Relaxed crystal structures

B2S2O9 (C2), relaxed in r2SCAN+D4:
{"group": "C2", "cell": {"a": 7.772, "b": 4.163, "c": 8.552, "beta": 94.94}, "sites": [["B", "4c", -0.002, 0.151, 0.1451], ["S", "4c", 0.8319, 0.6497, 0.2685], ["O", "2a", 0, 0.0081, 0], ["O", "4c", 0.9631, 0.9167, 0.2713], ["O", "4c", 0.8684, 0.418, 0.1381], ["O", "4c", 0.1659, 0.3105, 0.206], ["O", "4c", 0.8311, 0.5036, 0.4164]]}

Ti(SO4)2 (P-3), relaxed in r2SCAN+D4:
{"group": "P-3", "cell": {"a": 4.943, "c": 6.411}, "sites": [["Ti", "1a", 0, 0, 0], ["S", "2d", "1/3", "2/3", 0.2621], ["O", "2d", "1/3", "2/3", 0.4823], ["O", "6g", 0.2643, 0.3588, 0.1719]]}

Ge(SO4)2 (P-3), relaxed in r2SCAN+D4:
{"group": "P-3", "cell": {"a": 4.637, "c": 6.866}, "sites": [["Ge", "1a", 0, 0, 0], ["S", "2d", "1/3", "2/3", 0.243], ["O", "2d", "1/3", "2/3", 0.4476], ["O", "6g", 0.2989, 0.3497, 0.1599]]}

Si(SO4)2 (P-3), relaxed in r2SCAN+D4:
{"group": "P-3", "cell": {"a": 4.548, "c": 6.844}, "sites": [["Si", "1a", 0, 0, 0], ["S", "2d", "1/3", "2/3", 0.2343], ["O", "2d", "1/3", "2/3", 0.4392], ["O", "6g", 0.2842, 0.3392, 0.1505]]}

Si(SO4)2 (P-4), relaxed in r2SCAN+D4:
{"group": "P-4", "cell": {"a": 4.412, "c": 7.327}, "sites": [["Si", "1a", 0, 0, 0], ["S", "2g", 0, 0.5, 0.2567], ["O", "4h", 0.159, 0.2746, 0.1152], ["O", "4h", 0.2301, 0.6657, 0.3455]]}

Si(SO4)2 (R-3), relaxed in r2SCAN+D4:
{"group": "R-3", "cell": {"a": 4.542, "c": 20.788}, "sites": [["Si", "3a", 0, 0, 0], ["S", "6c", 0, 0, 0.2562], ["O", "6c", 0, 0, 0.1887], ["O", "18f", 0.7147, 0.6607, 0.0495]]}

Si(SO4)2 (R-3c), relaxed in r2SCAN+D4:
{"group": "R-3c", "cell": {"a": 4.542, "c": 41.577}, "sites": [["Si", "6b", 0, 0, 0], ["S", "12c", 0, 0, 0.3719], ["O", "12c", 0, 0, 0.4056], ["O", "36f", 0.2853, 0.3393, 0.0248]]}
